Relaxed crystal structures

Hf2Se3 (C2/m), relaxed in r2SCAN:
{"group": "C2/m", "cell": {"a": 6.463, "b": 11.173, "c": 6.591, "beta": 108.98}, "sites": [["Hf", "2a", 0, 0, 0], ["Hf", "2d", 0, 0.5, 0.5], ["Hf", "4g", 0, 0.3277, 0], ["Se", "4i", 0.245, 0, 0.7479], ["Se", "8j", 0.2497, 0.3303, 0.7368]]}

Ti2S3 (C2/m), no spin, relaxed in r2SCAN:
{"group": "C2/m", "cell": {"a": 5.95, "b": 10.288, "c": 6.035, "beta": 109.11}, "sites": [["Ti", "2a", 0, 0, 0], ["Ti", "2d", 0, 0.5, 0.5], ["Ti", "4g", 0, 0.3259, 0], ["S", "4i", 0.2524, 0, 0.7549], ["S", "8j", 0.2495, 0.3327, 0.7438]]}

Sc2S3 (C2/m), relaxed in r2SCAN:
{"group": "C2/m", "cell": {"a": 6.405, "b": 11.076, "c": 6.371, "beta": 109.55}, "sites": [["Sc", "2a", 0, 0, 0], ["Sc", "2d", 0, 0.5, 0.5], ["Sc", "4g", 0, 0.3328, 0], ["S", "4i", 0.2622, 0, 0.7556], ["S", "8j", 0.2487, 0.338, 0.7595]]}

Y2S3 (C2/m), relaxed in r2SCAN:
{"group": "C2/m", "cell": {"a": 6.864, "b": 11.862, "c": 6.758, "beta": 109.53}, "sites": [["Y", "2a", 0, 0, 0], ["Y", "2d", 0, 0.5, 0.5], ["Y", "4g", 0, 0.3305, 0], ["S", "4i", 0.2679, 0, 0.7607], ["S", "8j", 0.2488, 0.3394, 0.7623]]}

Zr2S3 (P21/m), relaxed in r2SCAN:
{"group": "P2_1/m", "cell": {"a": 6.316, "b": 10.897, "c": 6.344, "beta": 109.31}, "sites": [["Zr", "2e", 0.2404, 0.25, 0.0034], ["Zr", "2e", 0.7399, 0.25, 0.4818], ["Zr", "4f", 0.2593, 0.5743, 0.9918], ["S", "2e", 0.5015, 0.25, 0.7601], ["S", "2e", 0.9991, 0.25, 0.252], ["S", "4f", 0.0089, 0.5831, 0.2565], ["S", "4f", 0.4935, 0.0811, 0.2618]]}
